Relaxed structures: amorphous Al50Mg23Hf22Nb5 oxide

A learned potential made each cell by melting and quenching, and DFT then relaxed it at 0 K.

A cell of the glass, with its volume free (Al20Hf9Mg9Nb2O62), relaxed in r2SCAN+rVV10:
102
Lattice="10.5418 0 0 0 10.5418 0 0 0 10.5418" pbc="T T T"
Mg 6.124 7.584 0.638
O 1.915 10.221 0.584
O 5.519 1.073 0.833
Al 9.945 3.783 0.791
O 9.904 5.533 0.869
O 3.605 4.826 1.046
Hf 3.989 10.189 1.051
O 8.24 3.365 1.248
Al 7.095 1.742 1.323
O 3.157 2.152 1.334
O 7.633 8.512 1.331
O 3.147 8.226 1.442
Nb 9.162 9.546 1.518
Mg 1.482 1.224 1.737
O 0.056 8.007 1.688
O 0.692 3.031 1.762
Al 2.502 3.719 1.972
O 8.207 0.63 2.141
O 5.426 6.6 2.125
Al 0.079 6.316 2.275
Hf 3.37 6.457 2.323
O 1.571 5.318 2.37
O 0.132 0.03 2.532
Hf 1.541 9.06 2.631
O 5.238 9.645 2.623
O 6.448 2.697 2.81
Al 7.87 3.755 2.959
O 2.899 10.514 3.002
Mg 6.908 9.021 3.358
O 2.082 7.397 3.633
O 8.814 8.939 3.593
Mg 9.58 1.233 3.656
O 2.811 3.417 3.742
Al 5.791 6.045 3.731
O 7.297 5.176 3.772
O 9.783 6.177 3.78
O 9.186 3.144 3.926
Mg 0.601 3.75 3.858
Al 4.386 10.165 4.089
O 4.105 5.911 4.209
Al 5.746 2.451 4.402
O 4.415 1.337 4.531
O 0.932 1.811 4.596
O 6.451 7.418 4.642
Al 2.731 1.938 4.855
O 0.916 9.092 4.876
Al 9.722 9.224 5.019
O 3.86 8.766 5.14
O 5.354 3.941 5.248
Hf 8.4 6.393 5.157
O 6.091 9.863 5.177
O 7.113 1.816 5.312
Al 2.264 7.997 5.296
O 1.255 4.753 5.374
O 9.495 0.389 5.454
Hf 3.233 4.736 5.704
Al 5.449 8.33 5.842
Mg 8.579 2.958 5.962
O 2.394 0.469 6.096
O 9.16 4.911 6.212
O 8.936 8.13 6.182
Al 6.621 0.521 6.36
O 2.957 2.877 6.391
Nb 0.618 0.914 6.483
O 2.37 6.807 6.564
Al 0.209 4.479 6.697
Al 6.039 4.42 6.797
O 6.876 5.969 6.757
O 10.419 2.704 6.927
O 5.335 0.949 7.483
O 7.225 3.31 7.511
O 4.467 4.878 7.485
O 5.472 8.084 7.559
O 10.395 9.9 7.574
Mg 3.388 1.341 7.74
Al 8.81 9.077 7.74
O 7.535 10.31 7.693
O 0.969 5.017 8.165
Al 1.68 6.664 8.217
O 1.398 1.106 8.402
Al 6.907 6.723 8.382
O 2.87 9.045 8.561
O 8.146 7.907 8.842
Mg 1.098 3.051 8.855
Al 4.272 7.985 8.913
O 0.471 7.678 8.992
Hf 6.052 0.255 9.239
O 7.892 5.434 9.306
O 3.088 6.609 9.264
Hf 1.149 9.688 9.259
O 3.049 3.263 9.409
Hf 7.746 3.465 9.41
Hf 4.179 4.932 9.547
O 4.051 0.804 9.594
O 5.556 6.592 9.584
O 9.822 3.239 9.689
Mg 9.464 6.632 9.764
O 7.478 1.47 10.026
O 5.644 3.493 10.038
O 5.187 9.085 10.176
O 9.807 9.862 10.371
Al 4.253 2.323 10.505

A cell of the glass, with its volume free (Al20Hf9Mg9Nb2O62), relaxed in r2SCAN+rVV10:
102
Lattice="10.7236 0 0 0 10.7236 0 0 0 10.7236" pbc="T T T"
O 8.962 0.028 0.261
O 6.621 1.622 0.27
O 1.336 7.008 0.315
O 4.242 0.656 0.419
Hf 6.573 8.056 0.381
Al 1.442 8.873 0.54
O 5.373 6.521 0.671
O 4.91 3.471 0.856
O 8.685 3.772 1.012
O 3.197 8.534 0.968
Al 2.644 1.063 1.098
Mg 2.795 3.755 1.128
O 0.806 4.427 1.094
Al 9.296 7.529 1.242
O 1.335 10.629 1.162
O 10.527 8.745 1.34
Hf 6.827 3.303 1.636
O 5.564 9.254 1.574
O 3.106 5.637 1.717
O 7.817 8.076 2.046
Hf 10.194 10.707 1.98
Mg 5.534 0.408 2.144
O 9.799 6.168 2.203
O 10.325 1.968 2.338
Nb 10.075 3.796 2.251
Hf 1.25 6.285 2.322
O 2.503 2.248 2.394
Mg 4.9 5.6 2.53
O 6.663 4.899 2.711
Hf 4.012 8.731 2.846
O 3.631 10.712 2.856
O 6.722 1.831 2.983
O 1.864 7.947 3.227
Mg 8.122 5.92 3.543
O 5.2 7.234 3.54
O 9.01 10.093 3.511
O 0.806 4.825 3.62
Al 7.553 8.965 3.6
O 9.002 4.031 3.842
O 6.06 9.874 3.966
O 0.816 10.672 3.97
Hf 2.643 1.23 4.131
O 4.499 2.464 4.257
O 3.796 5.288 4.43
Al 6.191 2.204 4.616
O 7.931 7.599 4.669
O 3.535 8.473 4.913
Al 4.3 6.86 5.027
Al 9.977 0.051 5.064
O 2.081 2.964 5.122
Al 3.717 3.734 5.144
Hf 1.484 8.857 5.192
Al 0.981 4.338 5.262
O 9.186 1.59 5.391
O 6.898 3.622 5.396
O 10.551 7.91 5.463
O 3.783 0.329 5.583
Al 8.731 3.303 5.583
Al 5.388 10.198 5.569
O 6.36 1.002 6.014
Al 8.901 8.221 6.02
O 10.137 4.243 6.142
O 8.704 9.992 6.12
O 0.653 10.43 6.363
O 1.67 5.21 6.632
O 5.636 8.928 6.732
Al 8.085 0.908 6.804
O 4.324 3.627 6.776
O 4.399 6.741 6.78
O 2.261 8.589 7.105
Mg 4.13 1.391 7.335
O 8.127 2.708 7.317
Hf 6.31 3.574 7.496
Mg 6.353 7.123 7.467
O 8.28 7.499 7.479
Al 4.054 8.495 7.497
Al 0.186 4.874 7.597
Mg 3.388 5.235 7.619
O 2.282 1.484 7.829
Nb 1.744 10.31 8.046
O 3.804 10.254 8.13
O 6.414 5.314 8.181
O 8.24 0.424 8.548
O 5.324 2.223 8.725
O 10.439 6.136 8.676
O 0.562 3.72 8.836
Al 9.399 7.506 8.822
O 10.28 9.018 8.824
O 0.371 0.808 9.135
Al 1.38 2.258 9.125
O 4.447 7.868 9.187
Al 9.713 10.549 9.333
O 2.85 5.27 9.493
O 2.032 9.477 9.708
O 6.386 9.655 9.91
Mg 0.87 5.294 10.044
Mg 4.234 9.733 10.041
Al 7.375 0.353 10.09
Al 4.935 2.122 10.416
O 8.505 7.423 10.389
O 2.468 2.32 10.501
Hf 3.522 6.726 10.612

A cell of the glass, with its volume free (Al20Hf8Mg9Nb2O60), relaxed in r2SCAN+rVV10:
99
Lattice="10.3567 0 0 0 10.3567 0 0 0 10.3567" pbc="T T T"
O 5.325 2.684 0.165
Hf 9.583 3.271 0.197
Al 4.92 6.526 0.241
O 5.248 8.284 0.154
Mg 3.924 4.044 0.295
O 3.696 0.316 0.364
O 1.196 10.028 0.566
O 7.681 3.36 0.792
O 6.337 0.303 0.876
Al 2.245 1.15 0.936
O 1.24 7.356 1.046
O 0.933 4.687 1.335
O 3.962 5.676 1.497
O 3.031 3.007 1.614
O 6.327 6.292 1.551
Hf 10.226 8.811 1.606
Mg 6.487 2.136 1.74
O 7.861 8.457 1.794
Mg 4.709 10.258 2.036
O 9.139 0.174 2.074
O 10.023 2.778 2.171
Al 0.858 6.171 2.317
Al 1.394 3.207 2.378
O 9.52 6.706 2.41
Al 7.776 6.766 2.439
O 1.746 1.319 2.634
Al 5.071 6.03 2.887
Al 7.69 9.848 2.979
Al 9.205 1.598 3.15
O 4.89 1.813 3.068
Al 3.85 3.226 3.203
O 7.447 1.337 3.382
O 0.717 9.19 3.393
O 3.501 9.571 3.447
O 5.969 9.802 3.53
Al 1.994 0.002 3.726
O 5.125 4.412 3.669
O 8.224 3.895 3.946
O 1.719 6.15 3.865
O 2.229 3.61 3.992
O 6.93 6.354 3.973
O 4.297 7.171 4.043
O 8.456 8.955 4.342
Al 5.893 1.189 4.408
Al 4.823 8.849 4.523
O 9.929 1.066 4.618
Nb 6.875 4.431 4.883
Al 2.665 7.344 4.915
Al 1.578 4.799 5.249
O 6.386 2.619 5.444
Hf 10.035 9.507 5.384
O 1.87 0.412 5.474
Mg 7.643 7.505 5.482
O 1.184 8.14 5.639
O 4.71 0.922 5.832
O 10.308 5.501 5.769
O 6.162 8.709 5.79
O 3.633 8.711 5.991
Mg 0.404 1.89 6.141
O 2.509 6.067 6.282
O 7.629 5.37 6.411
Al 0.483 6.927 6.643
O 1.318 3.64 6.656
O 4.748 4.144 6.747
O 9.212 7.859 6.714
O 9.028 2.653 6.76
Al 5.188 2.446 6.851
Nb 2.964 0.225 7.088
Al 5.079 8.496 7.092
O 9.709 0.034 7.246
Hf 9.432 4.397 7.313
O 5.304 6.853 7.508
Mg 8.117 1.252 7.846
O 1.459 1.459 7.765
Hf 3.827 5.542 7.779
O 3.883 1.751 8.023
Mg 6.843 5.885 8.194
O 4.444 9.654 8.242
O 6.4 2.358 8.252
O 1.958 9.471 8.294
O 0.322 6.725 8.41
Al 1.676 3.107 8.465
Al 9.275 7.832 8.517
O 6.93 10.199 8.724
O 8.074 4.451 8.896
O 0.241 4.107 8.981
Hf 0.35 0.321 9.137
O 2.811 4.307 9.067
O 7.693 7.353 9.078
Hf 5.306 0.915 9.439
O 3.361 6.816 9.441
O 9.181 1.616 9.519
O 5.483 5.114 9.505
Al 6.64 3.642 9.673
Mg 3.23 8.794 9.777
O 9.44 9.041 9.819
Mg 1.541 5.953 9.948
O 1.308 2.11 10.123
Hf 7.139 8.938 10.257

A cell of the glass, with its volume free (Al20Hf9Mg9Nb2O62), relaxed in r2SCAN+rVV10:
102
Lattice="10.4168 0 0 0 10.4168 0 0 0 10.4168" pbc="T T T"
Mg 2.6 10.09 0
O 6.203 0.978 0.08
O 2.92 4.882 0.112
O 6.777 5.751 0.075
Hf 5.674 9.411 0.088
O 0.889 9.099 0.387
O 8.237 3.57 0.774
O 9.398 7.598 0.783
Al 7.678 7.125 0.924
O 0.315 3.268 1.021
O 5.289 3.485 0.957
Mg 7.816 1.504 1.094
Al 6.773 4.484 1.384
O 2.436 7.192 1.438
O 6.191 7.9 1.401
O 8.453 10.034 1.586
O 2.175 0.719 1.702
Nb 0.692 7.706 1.742
O 4.402 9.684 1.727
Al 9.503 4.556 1.775
Mg 2.049 4.927 1.836
O 0.337 5.799 1.95
Al 1.124 2.066 2.063
O 8.027 5.75 2.184
Al 3.578 0.427 2.689
O 2.377 3.138 2.717
Mg 5.195 8.244 2.95
O 7.769 1.718 3.024
Hf 4.378 3.55 2.975
O 3.611 5.412 3.018
O 4.883 1.566 3.091
O 6.267 4.265 3.138
O 10.411 1.291 3.248
O 0.342 8.742 3.287
O 9.529 4.093 3.463
Hf 8.93 10.014 3.476
O 6.582 9.756 3.781
Al 6.398 1.091 3.949
O 3.469 8.113 3.938
Al 9.099 2.421 4.168
Al 2.957 6.479 4.176
O 8.508 8.25 4.299
Hf 7.506 5.329 4.383
O 3.128 0.338 4.544
O 6.255 6.924 4.457
O 1.229 6.22 4.636
Mg 1.122 0.979 4.933
Al 0.127 4.734 4.931
Mg 10.136 7.623 5.05
O 8.604 0.879 5.12
O 4.121 3.348 5.127
Al 6.866 8.49 5.055
O 0.247 2.928 5.188
O 7.92 3.372 5.157
Al 3.516 9.145 5.325
O 9.194 5.786 5.475
O 5.816 1.385 5.599
Al 3.928 1.648 5.722
O 3.374 6.103 5.863
O 5.159 9.015 5.936
O 0.17 10.046 6.019
O 6.437 4.771 6.413
O 2.15 1.827 6.491
O 7.608 9.249 6.481
O 2.534 8.475 6.637
Hf 4.454 4.689 6.689
Al 1.828 6.601 6.697
Al 8.944 0.257 6.794
O 0.882 4.754 6.818
Al 0.714 2.857 6.895
Al 5.903 0.008 6.976
Hf 7.417 2.808 6.981
O 0.302 7.471 7.022
O 4.194 0.705 7.241
O 9.527 2.075 7.416
Al 0.884 9.193 7.403
O 7.33 0.942 7.634
Mg 9.597 5.842 7.579
Mg 4.333 8.164 7.82
O 3.287 3.735 7.928
O 7.926 6.84 7.968
Al 7.672 8.576 8.148
Al 2.733 1.295 8.188
O 8.389 4.15 8.24
O 4.936 6.23 8.154
O 9.389 9.486 8.232
O 2.342 6.394 8.423
O 5.945 9.217 8.365
O 5.881 3.327 8.523
O 1.703 10.294 8.541
Hf 6.705 5.399 8.558
O 1.161 2.732 8.71
Nb 1.927 4.619 9.017
O 0.085 5.008 9.409
Hf 9.659 3.02 9.522
O 3.612 1.501 9.722
O 3.915 8.635 9.742
Al 5.156 2.344 9.955
O 7.621 8.599 9.96
O 9.307 1.2 10.183
Mg 3.432 6.827 10.192
Hf 9.439 9.601 10.292

A cell of the glass, with its volume free (Al20Hf9Mg10Nb2O63), relaxed in r2SCAN+rVV10:
104
Lattice="10.5949 0 0 0 10.5949 0 0 0 10.5949" pbc="T T T"
O 10.246 4.742 0.106
Al 5.647 9.926 0.188
O 1.898 0.101 0.282
O 6.607 0.793 0.291
O 9.833 8.949 0.487
O 8.128 6.222 0.631
Mg 5.617 2.505 0.687
O 6.998 8.884 0.711
O 3.84 1.618 0.829
O 1.216 2.596 0.931
O 3.371 6.184 0.976
Al 6.689 7.176 0.975
Mg 8.64 4.385 1.179
Al 2.421 7.597 1.207
O 0.734 7.17 1.319
Mg 10.322 1.585 1.626
O 4.649 9.757 1.64
Al 3.05 0.095 1.703
Mg 4.547 4.87 1.718
Hf 8.455 10.046 1.783
O 2.23 9.019 2.26
Al 1.63 3.478 2.378
O 5.766 6.588 2.403
Al 0.28 8.632 2.356
O 8.419 1.387 2.506
O 5.85 3.495 2.463
O 10.494 10.399 2.503
O 3.289 3.709 2.725
O 9.127 8.283 2.789
O 8.781 3.938 3.069
Al 5.535 10.108 3.146
O 5.694 1.22 3.156
Al 4.309 2.35 3.194
O 0.949 4.93 3.239
O 3.087 0.93 3.29
O 7.19 9.609 3.341
O 0.516 2.47 3.36
Hf 7.275 2.616 3.649
O 3.242 6.791 3.96
O 0.726 7.793 3.979
Al 10.165 3.768 4.148
Mg 0.506 0.683 4.155
Mg 2.682 8.679 4.158
Nb 5.163 6.755 4.259
O 4.718 9.13 4.369
Nb 1.24 6.114 4.739
Hf 8.41 8.482 4.664
O 7.114 7.014 4.831
O 4.412 2.585 5.044
O 5.16 5.179 5.063
O 1.805 10.122 5.178
O 9.659 10.169 5.21
Mg 3.283 0.807 5.301
O 6.993 1.514 5.405
O 10.315 5.098 5.419
O 7.488 3.966 5.525
O 9.77 2.542 5.601
O 2.48 5.036 5.835
Al 3.128 3.434 5.949
O 1.909 2.171 5.959
Al 5.428 9.206 6.058
O 7.177 9.501 6.077
O 1.858 7.543 6.216
O 9.727 7.803 6.24
Mg 6.868 5.74 6.348
O 4.996 7.514 6.316
Hf 8.38 0.59 6.481
Hf 0.665 9.18 6.457
Hf 6.015 2.956 6.719
Al 8.975 3.889 6.731
O 4.472 10.554 6.659
Al 0.45 2.148 6.887
Mg 3.395 6.522 6.855
O 10.447 0.561 7.414
O 4.006 3.211 7.445
O 8.532 5.48 7.461
O 8.085 2.495 7.593
Al 9.69 6.732 7.641
O 6.075 4.633 7.765
O 10.511 3.485 7.888
Al 4.475 0.673 8.261
O 5.893 1.679 8.403
O 8.191 10.504 8.421
O 1.181 9.302 8.463
O 3.527 5.851 8.616
O 0.372 6.096 8.731
O 2.822 0.974 8.778
Al 3.802 4.147 8.934
O 9.286 7.952 8.878
Al 0.62 4.381 9.257
Hf 9.923 9.892 9.302
O 2.197 3.548 9.434
O 4.597 9.887 9.378
Hf 7.765 1.696 9.491
Al 2.62 9.812 9.491
Mg 6.548 4.98 9.592
Al 3.995 6.757 10.008
O 5.729 6.759 10.163
O 2.924 8.185 10.194
O 4.856 4.09 10.349
Al 2.393 1.903 10.362
O 9.391 0.894 10.534
O 7.505 3.417 10.478
Hf 9.947 6.805 10.506

A cell of the glass, with its volume free (Al20Hf9Mg9Nb2O62), relaxed in r2SCAN+rVV10:
102
Lattice="10.4925 0 0 0 10.4925 0 0 0 10.4925" pbc="T T T"
Al 4.242 3.75 0.082
O 8.539 3.267 0.184
O 0.949 1.563 0.315
Al 5.317 1.178 0.514
Al 9.795 4.493 0.548
O 9.718 6.344 0.647
Al 3.912 7.333 0.611
Al 6.104 5.867 0.651
O 0.692 8.925 0.74
O 3.528 1.047 0.795
O 2.269 6.518 0.788
Al 7.082 3.107 1.199
O 0.981 4.23 1.203
O 5.585 7.378 1.229
Mg 10.283 0.218 1.256
O 5.625 10.309 1.609
O 3.401 3.707 1.705
Mg 6.804 8.775 1.67
O 3.417 8.648 1.775
Mg 1.755 2.393 1.899
O 6.41 4.656 1.857
O 5.637 2.223 2.063
Al 2.008 5.318 2.212
Al 3.808 10.338 2.241
O 9.193 4.595 2.298
Al 9.614 6.277 2.443
O 7.96 2.251 2.599
Hf 1.59 8.462 2.643
O 0.04 1.702 2.826
O 0.771 6.529 2.898
O 2.114 0.003 2.982
O 8.276 7.194 3.022
O 7.78 9.878 2.979
Hf 4.899 3.882 3.171
O 3.503 5.667 3.199
O 10.362 9.275 3.404
Hf 6.45 0.859 3.538
Nb 9.352 3.089 3.53
O 4.575 0.257 3.831
O 1.051 3.903 3.778
Al 8.764 8.724 3.807
Mg 0.572 0.44 4.289
O 6.05 2.71 4.486
O 2.444 7.913 4.469
O 3.588 3 4.599
O 5.61 7.974 4.688
O 8.693 4.558 4.808
O 5.543 5.212 4.75
Mg 7.483 6.221 4.809
Hf 4.102 6.734 4.81
O 9.264 2.189 5.2
Mg 3.56 0.878 5.311
O 7.011 0.199 5.444
Nb 1.78 3.526 5.409
O 8.401 8.162 5.419
O 1.654 1.622 5.68
Hf 5.124 3.531 6.126
O 3.092 4.909 6.083
Al 1.86 8.149 6.138
Hf 6.596 8.871 6.227
O 10.395 10.151 6.162
O 2.674 9.836 6.319
Al 8.814 3.635 6.412
O 0.503 7.075 6.421
Mg 8.662 0.705 6.456
O 0.518 4.194 6.613
O 6.982 3.698 6.823
O 3.424 7.385 6.835
O 4.666 1.732 6.868
O 6.726 6.907 6.922
Mg 9.623 8.437 6.995
Al 1.296 0.255 7.073
O 8.87 5.201 7.433
O 5.117 9.438 7.492
Al 0.1 5.722 7.604
Al 3.341 5.793 7.637
O 8.936 2.247 7.655
O 4.891 4.94 7.795
O 8.061 9.621 7.753
Hf 6.92 5.352 7.995
Al 3.41 9.064 8.044
Al 5.038 0.597 8.138
O 1.489 8.972 8.144
O 1.093 1.368 8.381
O 1.803 5.889 8.525
O 3.445 0.262 8.817
O 9.922 7.292 8.763
Hf 9.902 2.178 9.339
O 10.423 4.215 9.351
Al 7.754 10.085 9.441
O 6.179 0.487 9.496
O 3.005 3.109 9.524
O 3.4 8.001 9.516
Al 2.399 1.391 9.747
Hf 1.286 7.738 9.768
Mg 1.739 4.509 9.905
O 7.354 5.985 9.894
Al 8.677 7.193 10.016
O 8.998 0.567 10.194
O 5.763 2.891 10.311
O 4.538 5.494 10.417
O 7.853 8.642 10.46
